Relaxed structures from a DFT study of these cases:
- a Si dangling bond (backed by one Ge, one O and one Si) with added CH3 near the interface of HfO2/SiO2 on Si0.75Ge0.25(001) strained to Si
- a Si dangling bond (backed by one Ge, one O and one Si) near the interface of HfO2/SiO2 on Si0.75Ge0.25(001) strained to Si

They can include metastable forms and reference structures, such as a clean host or a free molecule. Learned potentials proposed many of the starting structures, and made any amorphous part.

A periodic cell (CGe22H6Hf33O130Si100), relaxed in r2SCAN:
292
Lattice="10.8885 0 0 0 10.8885 0 1.0626 -0.3853 38.1647" pbc="T T T"
O 2.842 2.758 0.078
O 8.311 8.128 0.127
Si 4.047 3.857 0.224
Si 9.475 9.265 0.202
Si 1.593 1.742 0.325
Si 1.997 7.051 0.293
Si 4.069 9.381 0.276
Si 7.203 6.975 0.401
Si 7.501 1.796 0.486
Si 9.141 3.564 0.483
Ge 2.825 0.048 1.537
Si 0.242 8.131 1.498
Si 8.512 0.044 1.634
Si 5.675 2.767 1.607
Si 3.068 5.499 1.638
Ge 5.586 8.173 1.627
Ge 8.3 5.381 1.729
Ge 0.065 2.745 1.761
Si 4.292 1.366 2.933
Ge 1.555 4.2 2.992
Si 9.806 6.78 2.956
Si 1.519 9.513 2.967
Ge 7.018 9.604 2.966
Si 6.914 4.083 3.132
Si 4.334 6.798 3.107
Si 9.765 1.284 3.172
Ge 8.4 8.149 4.341
Si 5.61 0.031 4.367
Ge 2.929 2.725 4.351
Si 8.344 2.704 4.424
Si 0.198 5.495 4.426
Si 2.91 8.19 4.366
Si 5.648 5.463 4.511
Si 0.256 10.833 4.466
Si 6.973 1.356 5.746
Si 1.562 6.838 5.745
Si 1.587 1.356 5.798
Si 4.254 4.094 5.778
Si 9.733 4.085 5.774
Si 7.04 6.82 5.819
Si 4.285 9.539 5.763
Si 9.738 9.506 5.768
Ge 8.351 -0.011 7.128
Ge 5.607 2.704 7.136
Si 2.965 0.031 7.161
Si 0.208 2.72 7.153
Ge 2.898 5.468 7.153
Si 8.408 5.462 7.165
Ge 11.066 8.129 7.159
Si 5.655 8.184 7.16
Si 9.734 1.353 8.513
Si 1.541 4.09 8.546
Ge 6.995 4.106 8.528
Si 4.307 6.808 8.531
Ge 1.57 9.544 8.527
Si 4.292 1.36 8.583
Si 9.723 6.786 8.595
Si 7.006 9.524 8.56
Si 5.686 0.017 9.933
Si 11.035 -0.025 9.888
Ge 8.352 2.68 9.933
Si 2.946 2.779 9.901
Si 11.093 5.433 9.948
Si 5.62 5.454 9.922
Si 8.36 8.172 9.94
Ge 2.96 8.16 9.951
Si 1.552 1.357 11.111
Si 9.693 4.089 11.27
Si 1.563 6.79 11.326
Si 6.966 6.814 11.262
Si 9.702 9.532 11.348
Si 4.367 9.551 11.288
Si 7.002 1.33 11.395
Si 4.311 4.106 11.354
Ge 2.947 0.086 12.519
Ge 11.043 2.608 12.508
Ge 8.297 5.445 12.656
Si 2.978 5.518 12.709
Ge 5.686 8.18 12.739
Si 11.092 8.159 12.68
Si 8.342 -0.036 12.797
Si 5.662 2.722 12.76
Ge 1.554 4.004 13.83
Si 1.639 9.571 13.898
Si 9.71 6.798 14.021
Si 4.291 1.323 14.074
Si 9.768 1.308 14.074
Si 6.982 4.089 14.169
Si 4.246 6.921 14.191
Ge 7.054 9.498 14.343
Si 2.637 2.485 15.229
Si 10.923 5.176 15.152
Si 0.541 0.161 15.315
Si 8.724 2.969 15.335
Si 3.284 8.805 15.384
Si 5.089 10.425 15.396
Si 5.839 5.753 15.453
H 1.964 6.456 15.487
Si 8.273 7.796 15.621
O 1.577 1.352 15.749
O 9.838 4.1 15.819
O 7.071 6.732 15.906
C 1.167 6.211 16.194
H 0.693 7.145 16.462
O 3.038 3.3 16.579
O 8.186 2.195 16.674
O 11.185 10.254 16.738
H 5.335 -0.022 16.8
O 5.103 5.41 16.871
O 2.536 8.763 16.883
H 1.637 5.793 17.075
O 8.938 8.042 17.112
Si 1.284 9.401 17.726
O 6.469 3.552 18.038
Si 2.595 3.354 18.133
Si 7.853 2.719 18.169
O 10.073 5.906 18.19
O 1.062 3.922 18.277
Si 5.308 4.653 18.275
Si 9.804 7.496 18.381
O 11.223 8.28 18.423
O 9.214 3.473 18.673
O 2.718 1.882 18.759
O 3.82 4.217 18.791
Si 10.504 4.472 18.837
O 1.933 10.279 18.913
O 7.434 1.51 19.133
O 5.942 5.572 19.451
Si 2.075 0.778 19.73
O 9 7.736 19.799
O 0.585 1.334 20.092
O 6.676 10.075 20.149
Si 7.538 0.553 20.419
O 10.727 4.721 20.407
O 9.14 0.28 20.585
Si 6.377 5.192 20.968
O 2.943 0.584 21.071
Si 10.39 1.052 21.231
O 7.822 4.536 21.246
Si 9.191 7.993 21.394
Hf 5.994 8.807 21.477
O 5.273 4.16 21.599
O 6.374 6.666 21.67
O 7.088 1.206 21.819
O 3.244 5.761 21.828
O 10.358 8.959 21.752
Hf 9.705 4.466 22.008
O 10.015 2.422 22.089
O 4.142 8.235 22.05
O 9.317 6.583 22.248
O 7.85 8.573 22.221
O 2.843 3.145 22.345
O 1.543 7.701 22.313
Si 3.881 4.369 22.361
O 11.033 0.284 22.509
Si 3.006 7.188 22.534
O 5.389 10.28 22.743
Hf 3.145 1.038 22.982
O 11.285 4.82 23.317
Hf 0.685 9.236 23.291
Hf 7.574 6.639 23.497
O 2.576 9.954 23.463
Hf 6.575 0.851 23.706
O 4.905 1.967 23.757
O 1.577 1.816 23.908
O 3.832 4.608 24.017
O 6.462 5.011 23.981
Hf 10.424 1.539 24.135
O 8.851 4.865 24.118
O 8.399 1.983 24.18
O 3.338 7.21 24.21
O 5.873 7.617 24.205
Hf 1.838 3.831 24.342
Hf 4.433 9.192 24.288
O 11.455 7.827 24.824
Hf 10.422 6.033 24.902
O 10.624 10.595 24.9
O 8.721 7.451 24.953
Hf 5.034 5.925 25.148
O 6.213 10.147 25.058
O 3.709 0.344 25.219
Hf 7.494 3.608 25.178
O 10.989 3.079 25.427
O 1.373 5.481 25.637
O 6.575 1.668 25.72
Hf 4.539 2.2 25.898
O 2.711 3.01 26.065
O 5.581 4.013 26.092
Hf 2.15 7.317 26.172
O 3.71 8.774 26.192
O 6.694 6.266 26.487
O 3.753 6.024 26.671
O 8.593 9.764 26.689
O 9.78 5.99 26.775
Hf 6.807 -0.251 26.925
Hf 8.289 7.582 26.949
O 1.446 0.771 27.007
O 1.272 9.115 27.031
Hf 10.511 10.413 26.954
O 7.989 3.753 27.07
Hf 3.01 10.471 27.067
O 9.915 1.447 27.191
Hf 0.93 2.71 27.321
O 4.685 0.877 27.517
O 6.485 8.806 27.719
Hf 6.502 4.908 28.055
O 1.939 6.9 28.234
O 9.965 7.94 28.184
O 7.261 1.123 28.358
O 10.382 3.907 28.365
Hf 8.869 2.488 28.539
O 2.233 3.785 28.481
O 4.898 3.652 28.605
Hf 3.368 5.466 28.653
O 8.013 6.166 28.712
Hf 9.945 5.847 28.915
O 5.216 6.376 29.01
O 2.761 9.717 29.027
O 10.611 10.328 29.036
Hf 0.825 8.504 29.14
Hf 5.592 1.871 29.367
O 0.917 1.859 29.505
Hf 5.757 8.316 29.55
O 7.291 3.461 29.564
O 5.404 10.473 29.821
O 3.722 1.498 30.055
O 11.061 6.928 30.275
O 9.271 1.874 30.434
Hf 2.35 2.959 30.359
O 2.9 5.102 30.54
O 7.374 8.191 30.526
Hf 10.892 0.482 30.745
Hf 3.6 10.352 30.68
O 9.527 4.659 30.894
O 4.391 8.457 31.046
O 0.909 9.352 31.048
O 5.842 2.496 31.397
Hf 7.92 3.234 31.555
O 1.939 0.847 31.758
O 1.044 3.678 31.808
Si 10.565 4.494 32.112
Si 7.7 8.393 32.095
O 3.49 3.368 32.23
O 7.062 4.92 32.224
Hf 11.153 7.858 32.301
O 9.87 0.082 32.434
O 2.38 7.201 32.418
O 9.16 7.832 32.363
O 7.45 9.941 32.463
Hf 2.502 5.173 32.615
Si 4.822 2.59 32.672
O 7.794 1.694 32.786
O 11.222 5.802 32.782
O 6.487 7.581 32.91
O 3.202 9.826 32.857
O 4.253 1.105 33.04
Si 8.396 0.234 33.076
Si 2.739 0.464 33.146
O 4.711 5.931 33.093
Hf 4.042 7.939 33.118
O 9.742 3.573 33.208
Si 6.361 5.927 33.241
O 5.431 3.309 34.003
O 11.187 8.711 34.091
O 1.912 0.768 34.462
O 2.427 5.173 34.577
O 8.25 0.047 34.699
O 7.172 5.825 34.653
Si 9.964 3.419 34.871
O 3.403 7.587 34.974
O 11.493 2.872 35.205
O 8.774 2.49 35.41
O 9.625 4.899 35.411
O 9.247 7.455 35.393
O 3.475 2.531 35.478
Si 5.102 2.784 35.53
Si 10.746 8.122 35.52
Si 1.942 1.951 35.582
Si 8.476 6.045 35.61
Si 2.426 6.424 35.598
Si 7.791 1.222 35.709
O 6.179 1.549 35.661
O 11.807 6.956 35.878
O 5.438 3.777 36.782
O 10.808 9.195 36.77
O 1.848 1.259 37.043
O 2.834 5.846 37.066
O 7.862 5.967 37.111
O 8.114 0.754 37.211
H 5.785 9.568 37.234
H 10.702 3.615 37.331
O 4.017 7.898 37.966

A periodic cell (CGe22H6Hf33O130Si100), relaxed in r2SCAN:
292
Lattice="10.8885 0 0 0 10.8885 0 1.0626 -0.3853 38.1647" pbc="T T T"
O 2.85 2.761 0.082
O 8.319 8.13 0.132
Si 4.054 3.86 0.229
Si 9.482 9.269 0.208
Si 1.6 1.746 0.331
Si 2.004 7.055 0.298
Si 4.077 9.385 0.282
Si 7.211 6.978 0.407
Si 7.508 1.8 0.491
Si 9.149 3.567 0.489
Ge 2.834 0.052 1.542
Si 0.251 8.135 1.503
Si 8.52 0.048 1.639
Si 5.683 2.771 1.612
Si 3.075 5.503 1.642
Ge 5.594 8.177 1.633
Ge 8.309 5.385 1.736
Ge 0.073 2.749 1.767
Si 4.301 1.37 2.939
Ge 1.564 4.204 2.997
Si 9.816 6.784 2.963
Si 1.528 9.517 2.973
Ge 7.027 9.609 2.971
Si 6.923 4.087 3.138
Si 4.343 6.801 3.112
Si 9.773 1.288 3.177
Ge 8.409 8.154 4.348
Si 5.62 0.036 4.373
Ge 2.939 2.73 4.357
Si 8.353 2.708 4.43
Si 0.209 5.499 4.433
Si 2.92 8.194 4.372
Si 5.658 5.467 4.516
Si 0.265 10.837 4.471
Si 1.597 1.36 5.804
Si 6.983 1.36 5.753
Si 4.265 4.098 5.784
Si 9.744 4.089 5.781
Si 1.575 6.842 5.752
Si 7.05 6.825 5.825
Si 4.295 9.543 5.769
Si 9.748 9.511 5.774
Ge 8.363 -0.006 7.136
Ge 5.618 2.709 7.141
Si 2.975 0.035 7.166
Si 0.219 2.724 7.161
Ge 2.913 5.473 7.162
Si 8.419 5.466 7.17
Ge 11.076 8.133 7.164
Si 5.666 8.189 7.167
Si 9.745 1.359 8.524
Ge 7.006 4.111 8.534
Si 4.323 6.812 8.544
Ge 1.58 9.547 8.532
Si 4.301 1.365 8.587
Si 1.553 4.096 8.552
Si 9.733 6.79 8.601
Si 7.018 9.528 8.566
Si 5.696 0.021 9.936
Si 11.046 -0.024 9.896
Ge 8.362 2.689 9.942
Si 2.96 2.786 9.906
Si 5.642 5.46 9.937
Si 8.372 8.176 9.947
Si 11.104 5.438 9.952
Ge 2.968 8.164 9.957
Si 1.567 1.361 11.111
Si 9.705 4.098 11.279
Si 1.571 6.793 11.334
Si 6.993 6.816 11.285
Si 4.38 9.551 11.29
Si 7.01 1.335 11.398
Si 4.327 4.113 11.361
Si 9.712 9.531 11.359
Ge 2.964 0.092 12.515
Ge 11.053 2.609 12.506
Si 2.989 5.523 12.711
Ge 8.336 5.459 12.69
Ge 5.692 8.179 12.746
Si 11.101 8.157 12.697
Si 8.347 -0.033 12.798
Si 5.679 2.73 12.768
Ge 1.555 4.017 13.822
Si 1.651 9.581 13.891
Si 4.298 1.333 14.073
Si 9.771 1.315 14.069
Si 9.74 6.812 14.086
Si 7.002 4.098 14.18
Si 4.244 6.924 14.198
Ge 7.051 9.51 14.343
Si 2.636 2.487 15.224
Si 10.965 5.179 15.204
Si 0.539 0.164 15.302
Si 8.745 2.975 15.345
Si 3.291 8.816 15.382
Si 5.092 10.438 15.4
Si 5.84 5.756 15.455
H 1.626 6.858 15.541
Si 8.258 7.817 15.632
O 1.574 1.353 15.74
O 9.876 4.084 15.839
O 7.062 6.744 15.911
C 1.369 6.047 16.23
H 2.272 5.454 16.35
O 3.051 3.268 16.589
O 8.192 2.195 16.675
O 11.17 10.254 16.721
H 5.34 -0.013 16.804
O 5.101 5.402 16.87
O 2.528 8.771 16.873
O 8.899 8.072 17.13
H 1.112 6.496 17.175
Si 1.267 9.398 17.707
O 6.461 3.543 18.041
Si 2.581 3.358 18.135
Si 7.847 2.714 18.169
O 10.024 5.909 18.186
O 1.051 3.945 18.257
Si 5.302 4.646 18.276
Si 9.778 7.503 18.376
O 11.217 8.254 18.381
O 9.205 3.47 18.679
O 2.688 1.89 18.773
O 3.811 4.218 18.79
Si 10.489 4.479 18.827
O 1.9 10.278 18.904
O 7.431 1.501 19.13
O 5.938 5.566 19.45
Si 2.046 0.773 19.729
O 8.997 7.752 19.803
O 11.445 1.328 20.09
O 6.658 10.075 20.154
Si 7.52 0.553 20.423
O 10.721 4.73 20.397
O 9.119 0.274 20.606
Si 6.372 5.191 20.969
O 2.913 0.575 21.071
Si 10.371 1.051 21.239
O 7.817 4.538 21.249
Si 9.185 8 21.399
Hf 5.985 8.805 21.482
O 5.268 4.161 21.601
O 6.368 6.666 21.669
O 7.063 1.216 21.816
O 3.236 5.761 21.832
O 10.353 8.963 21.759
Hf 9.704 4.471 22.003
O 10.005 2.427 22.092
O 4.132 8.235 22.052
O 9.31 6.587 22.247
O 7.843 8.576 22.226
O 2.838 3.145 22.344
O 1.533 7.701 22.321
Si 3.874 4.369 22.362
O 11.021 0.288 22.515
Si 2.997 7.188 22.539
O 5.378 10.282 22.746
Hf 3.135 1.038 22.978
O 11.281 4.822 23.316
Hf 0.678 9.239 23.298
Hf 7.568 6.639 23.498
O 2.569 9.955 23.468
Hf 6.565 0.853 23.706
O 4.894 1.967 23.759
O 1.572 1.817 23.91
O 3.826 4.607 24.019
O 6.456 5.011 23.983
Hf 10.417 1.542 24.14
O 8.846 4.866 24.118
O 8.391 1.98 24.182
O 3.332 7.21 24.214
O 5.867 7.617 24.204
Hf 1.832 3.832 24.344
Hf 4.425 9.194 24.293
O 11.447 7.829 24.83
Hf 10.416 6.034 24.904
O 10.621 10.598 24.906
O 8.715 7.451 24.954
O 6.206 10.148 25.06
O 3.703 0.343 25.224
Hf 7.488 3.608 25.179
Hf 5.028 5.926 25.15
O 10.984 3.082 25.43
O 1.367 5.483 25.638
O 6.567 1.67 25.72
Hf 4.532 2.201 25.898
O 2.705 3.012 26.067
O 5.576 4.014 26.095
Hf 2.144 7.318 26.176
O 3.704 8.774 26.197
O 6.688 6.269 26.489
O 3.748 6.024 26.674
O 8.588 9.766 26.69
O 9.775 5.992 26.777
Hf 6.803 -0.249 26.926
O 1.442 0.773 27.013
Hf 8.284 7.584 26.951
O 1.268 9.117 27.036
Hf 10.507 10.415 26.959
O 7.984 3.754 27.071
Hf 3.006 10.472 27.072
O 9.91 1.449 27.194
Hf 0.927 2.713 27.324
O 4.68 0.881 27.521
O 6.481 8.809 27.722
Hf 6.497 4.911 28.057
O 1.934 6.902 28.238
O 9.96 7.943 28.187
O 7.256 1.126 28.359
O 10.377 3.91 28.368
Hf 8.864 2.49 28.541
O 2.229 3.788 28.485
O 4.894 3.656 28.611
Hf 3.365 5.469 28.657
O 8.009 6.169 28.714
Hf 9.941 5.85 28.918
O 5.212 6.379 29.013
O 2.757 9.718 29.032
O 10.607 10.331 29.041
Hf 0.821 8.507 29.144
Hf 5.588 1.874 29.37
O 0.914 1.863 29.51
O 7.287 3.464 29.567
Hf 5.755 8.319 29.554
O 5.4 10.475 29.824
O 3.719 1.5 30.06
O 11.056 6.93 30.279
O 9.267 1.876 30.436
Hf 2.347 2.962 30.363
O 2.898 5.105 30.544
O 7.372 8.195 30.531
Hf 10.889 0.485 30.75
Hf 3.597 10.355 30.684
O 9.525 4.661 30.899
O 4.39 8.46 31.05
O 0.906 9.355 31.052
O 5.84 2.499 31.4
Hf 7.918 3.237 31.558
O 1.937 0.849 31.763
O 1.043 3.681 31.813
Si 10.564 4.496 32.117
Si 7.699 8.397 32.1
O 3.489 3.371 32.235
O 7.061 4.923 32.23
Hf 11.152 7.861 32.306
O 9.869 0.087 32.439
O 2.38 7.204 32.422
O 9.159 7.836 32.368
O 7.449 9.945 32.468
Hf 2.5 5.175 32.62
Si 4.821 2.593 32.676
O 7.793 1.698 32.79
O 11.221 5.805 32.785
O 6.486 7.584 32.916
O 3.201 9.828 32.861
O 4.252 1.107 33.044
Si 8.395 0.238 33.081
O 4.711 5.934 33.099
Hf 4.041 7.942 33.123
Si 2.738 0.467 33.151
O 9.742 3.575 33.213
Si 6.361 5.93 33.247
O 5.432 3.311 34.007
O 11.188 8.713 34.096
O 1.914 0.771 34.468
O 2.427 5.177 34.582
O 8.25 0.051 34.704
O 7.174 5.829 34.66
Si 9.966 3.422 34.876
O 3.403 7.591 34.978
O 11.495 2.875 35.21
O 8.775 2.493 35.416
O 9.627 4.902 35.416
O 9.249 7.458 35.399
O 3.477 2.535 35.483
Si 5.104 2.788 35.534
Si 10.748 8.125 35.526
Si 1.945 1.954 35.587
Si 8.478 6.049 35.616
Si 2.427 6.428 35.604
Si 7.793 1.225 35.714
O 6.181 1.552 35.667
O 11.808 6.958 35.884
O 5.442 3.781 36.785
O 10.811 9.199 36.774
O 1.852 1.263 37.049
O 2.838 5.851 37.071
O 7.867 5.97 37.118
O 8.117 0.758 37.217
H 5.792 9.573 37.24
H 10.71 3.62 37.336
O 4.026 7.901 37.971

A periodic cell (CGe22H6Hf33O130Si100), relaxed in r2SCAN:
292
Lattice="10.8885 0 0 0 10.8885 0 1.0626 -0.3853 38.1647" pbc="T T T"
O 2.85 2.762 0.082
O 8.319 8.132 0.132
Si 4.054 3.861 0.229
Si 9.482 9.27 0.208
Si 1.6 1.746 0.331
Si 2.004 7.056 0.299
Si 4.077 9.386 0.282
Si 7.211 6.978 0.408
Si 7.508 1.801 0.491
Si 9.149 3.569 0.488
Ge 2.834 0.053 1.542
Si 0.251 8.136 1.504
Si 8.52 0.05 1.639
Si 5.683 2.773 1.612
Si 3.076 5.504 1.642
Ge 5.594 8.178 1.634
Ge 8.31 5.386 1.736
Ge 0.073 2.75 1.767
Si 4.301 1.371 2.939
Ge 1.564 4.205 2.997
Si 9.816 6.785 2.963
Si 1.528 9.518 2.973
Ge 7.027 9.61 2.971
Si 6.923 4.088 3.139
Si 4.343 6.803 3.113
Si 9.773 1.289 3.178
Ge 8.409 8.155 4.348
Si 5.62 0.037 4.373
Ge 2.939 2.731 4.357
Si 8.353 2.709 4.43
Si 0.209 5.5 4.433
Si 2.919 8.195 4.372
Si 5.657 5.469 4.517
Si 0.265 10.838 4.471
Si 1.597 1.362 5.804
Si 6.984 1.361 5.754
Si 4.265 4.099 5.785
Si 9.744 4.09 5.781
Si 1.575 6.843 5.753
Si 7.05 6.826 5.825
Si 4.295 9.544 5.769
Si 9.749 9.512 5.775
Ge 8.363 -0.005 7.137
Ge 5.618 2.71 7.142
Si 2.975 0.036 7.166
Si 0.219 2.725 7.161
Ge 2.913 5.474 7.162
Si 8.419 5.467 7.171
Ge 11.076 8.134 7.165
Si 5.666 8.19 7.168
Si 9.745 1.36 8.525
Ge 7.006 4.112 8.534
Si 4.323 6.814 8.545
Ge 1.58 9.549 8.532
Si 4.301 1.366 8.588
Si 1.553 4.097 8.552
Si 9.733 6.791 8.601
Si 7.018 9.53 8.566
Si 5.697 0.022 9.937
Si 11.047 -0.022 9.897
Ge 8.362 2.691 9.942
Si 2.96 2.787 9.907
Si 5.642 5.462 9.938
Si 8.372 8.177 9.948
Si 11.104 5.439 9.953
Ge 2.968 8.165 9.958
Si 1.567 1.362 11.112
Si 9.706 4.098 11.279
Si 1.571 6.794 11.334
Si 6.994 6.817 11.285
Si 4.381 9.552 11.291
Si 7.01 1.336 11.398
Si 4.328 4.114 11.361
Si 9.713 9.532 11.36
Ge 2.966 0.093 12.517
Ge 11.053 2.609 12.507
Si 2.99 5.524 12.712
Ge 8.337 5.461 12.691
Ge 5.693 8.179 12.747
Si 11.101 8.158 12.698
Si 8.347 -0.032 12.798
Si 5.679 2.731 12.769
Ge 1.555 4.018 13.822
Si 1.652 9.583 13.891
Si 4.298 1.334 14.075
Si 9.771 1.316 14.07
Si 9.741 6.814 14.087
Si 7.003 4.1 14.18
Si 4.245 6.925 14.199
Ge 7.051 9.51 14.344
Si 2.635 2.488 15.226
Si 10.966 5.181 15.205
Si 0.539 0.165 15.303
Si 8.745 2.977 15.346
Si 3.29 8.817 15.383
Si 5.091 10.439 15.4
Si 5.84 5.757 15.456
H 1.627 6.859 15.54
Si 8.258 7.818 15.632
O 1.574 1.354 15.741
O 9.877 4.086 15.841
O 7.062 6.745 15.912
C 1.37 6.049 16.23
H 2.273 5.456 16.35
O 3.05 3.271 16.59
O 8.191 2.197 16.676
O 11.17 10.254 16.721
H 5.339 -0.013 16.805
O 5.101 5.402 16.87
O 2.527 8.771 16.874
O 8.899 8.074 17.13
H 1.113 6.496 17.176
Si 1.267 9.399 17.707
O 6.459 3.542 18.042
Si 2.58 3.36 18.137
Si 7.847 2.715 18.17
O 10.024 5.91 18.186
O 1.05 3.945 18.259
Si 5.301 4.646 18.277
Si 9.777 7.505 18.377
O 11.216 8.257 18.383
O 9.204 3.472 18.68
O 2.688 1.892 18.775
O 3.81 4.22 18.791
Si 10.488 4.481 18.829
O 1.901 10.28 18.902
O 7.432 1.501 19.13
O 5.938 5.567 19.451
Si 2.046 0.774 19.73
O 8.996 7.752 19.804
O 11.444 1.328 20.09
O 6.658 10.075 20.154
Si 7.52 0.553 20.423
O 10.72 4.732 20.398
O 9.119 0.273 20.608
Si 6.372 5.19 20.97
O 2.913 0.575 21.072
Si 10.371 1.051 21.24
O 7.817 4.537 21.249
Si 9.184 7.999 21.4
Hf 5.984 8.805 21.482
O 5.267 4.161 21.601
O 6.368 6.665 21.67
O 7.062 1.216 21.816
O 3.235 5.76 21.833
O 10.352 8.963 21.761
Hf 9.703 4.471 22.004
O 10.005 2.427 22.092
O 4.132 8.234 22.054
O 9.309 6.587 22.248
O 7.842 8.575 22.227
O 2.837 3.144 22.344
O 1.533 7.7 22.321
Si 3.874 4.368 22.362
O 11.022 0.287 22.516
Si 2.997 7.188 22.54
O 5.378 10.281 22.746
Hf 3.135 1.037 22.979
O 11.28 4.822 23.317
Hf 0.678 9.238 23.299
Hf 7.567 6.638 23.498
O 2.569 9.954 23.468
Hf 6.564 0.852 23.706
O 4.893 1.966 23.759
O 1.571 1.817 23.912
O 3.826 4.606 24.019
O 6.456 5.01 23.984
Hf 10.417 1.541 24.141
O 8.846 4.865 24.118
O 8.391 1.98 24.182
O 3.332 7.209 24.215
O 5.866 7.617 24.206
Hf 1.831 3.832 24.345
Hf 4.425 9.193 24.293
O 11.447 7.828 24.831
Hf 10.416 6.033 24.904
O 10.621 10.598 24.906
O 8.715 7.451 24.955
O 6.206 10.147 25.06
O 3.702 0.343 25.224
Hf 7.488 3.607 25.18
Hf 5.027 5.925 25.151
O 10.983 3.081 25.431
O 1.367 5.482 25.639
O 6.566 1.67 25.72
Hf 4.531 2.201 25.898
O 2.704 3.012 26.068
O 5.575 4.013 26.096
Hf 2.144 7.317 26.177
O 3.704 8.774 26.197
O 6.687 6.269 26.49
O 3.747 6.024 26.675
O 8.588 9.766 26.69
O 9.775 5.992 26.778
Hf 6.803 -0.249 26.925
O 1.441 0.773 27.014
Hf 8.284 7.583 26.951
O 1.268 9.117 27.036
Hf 10.506 10.414 26.959
O 7.984 3.754 27.071
Hf 3.005 10.472 27.072
O 9.91 1.448 27.194
Hf 0.926 2.712 27.325
O 4.679 0.881 27.521
O 6.48 8.809 27.722
Hf 6.497 4.91 28.057
O 1.934 6.901 28.238
O 9.96 7.942 28.187
O 7.255 1.126 28.359
O 10.377 3.909 28.368
Hf 8.864 2.49 28.542
O 2.228 3.787 28.485
O 4.893 3.656 28.612
Hf 3.365 5.468 28.657
O 8.008 6.168 28.715
Hf 9.94 5.849 28.918
O 5.212 6.379 29.013
O 2.757 9.718 29.032
O 10.606 10.33 29.041
Hf 0.82 8.506 29.144
Hf 5.587 1.873 29.37
O 0.913 1.862 29.51
O 7.287 3.464 29.567
Hf 5.754 8.319 29.554
O 5.4 10.475 29.824
O 3.718 1.499 30.06
O 11.056 6.93 30.279
O 9.267 1.875 30.436
Hf 2.347 2.962 30.364
O 2.897 5.104 30.545
O 7.371 8.194 30.531
Hf 3.597 10.354 30.684
Hf 10.888 0.485 30.75
O 9.524 4.661 30.898
O 4.389 8.46 31.05
O 0.906 9.354 31.052
O 5.839 2.498 31.401
Hf 7.917 3.236 31.558
O 1.936 0.848 31.764
O 1.042 3.68 31.813
Si 10.563 4.495 32.116
Si 7.698 8.396 32.1
O 3.489 3.37 32.235
O 7.061 4.922 32.231
Hf 11.151 7.86 32.306
O 9.868 0.086 32.439
O 2.379 7.203 32.422
O 9.158 7.835 32.368
O 7.448 9.944 32.468
Hf 2.5 5.175 32.621
Si 4.82 2.592 32.676
O 7.792 1.697 32.79
O 11.22 5.804 32.785
O 6.485 7.583 32.916
O 3.2 9.828 32.861
O 4.251 1.107 33.044
Si 8.394 0.237 33.081
O 4.711 5.934 33.099
Hf 4.041 7.941 33.123
Si 2.737 0.466 33.151
O 9.741 3.575 33.213
Si 6.36 5.929 33.248
O 5.431 3.311 34.007
O 11.187 8.713 34.096
O 1.913 0.771 34.468
O 2.426 5.177 34.582
O 8.249 0.05 34.704
O 7.173 5.829 34.66
Si 9.965 3.422 34.875
O 3.402 7.591 34.978
O 11.494 2.874 35.21
O 8.774 2.493 35.415
O 9.626 4.902 35.416
O 9.248 7.458 35.399
O 3.476 2.535 35.483
Si 5.103 2.788 35.534
Si 10.747 8.126 35.526
Si 1.944 1.954 35.587
Si 8.478 6.048 35.616
Si 2.426 6.428 35.604
Si 7.792 1.225 35.714
O 6.179 1.552 35.667
O 11.808 6.959 35.884
O 5.441 3.782 36.785
O 10.811 9.2 36.774
O 1.852 1.263 37.05
O 2.837 5.852 37.072
O 7.867 5.97 37.118
O 8.116 0.758 37.217
H 5.794 9.572 37.241
H 10.71 3.622 37.336
O 4.025 7.902 37.971
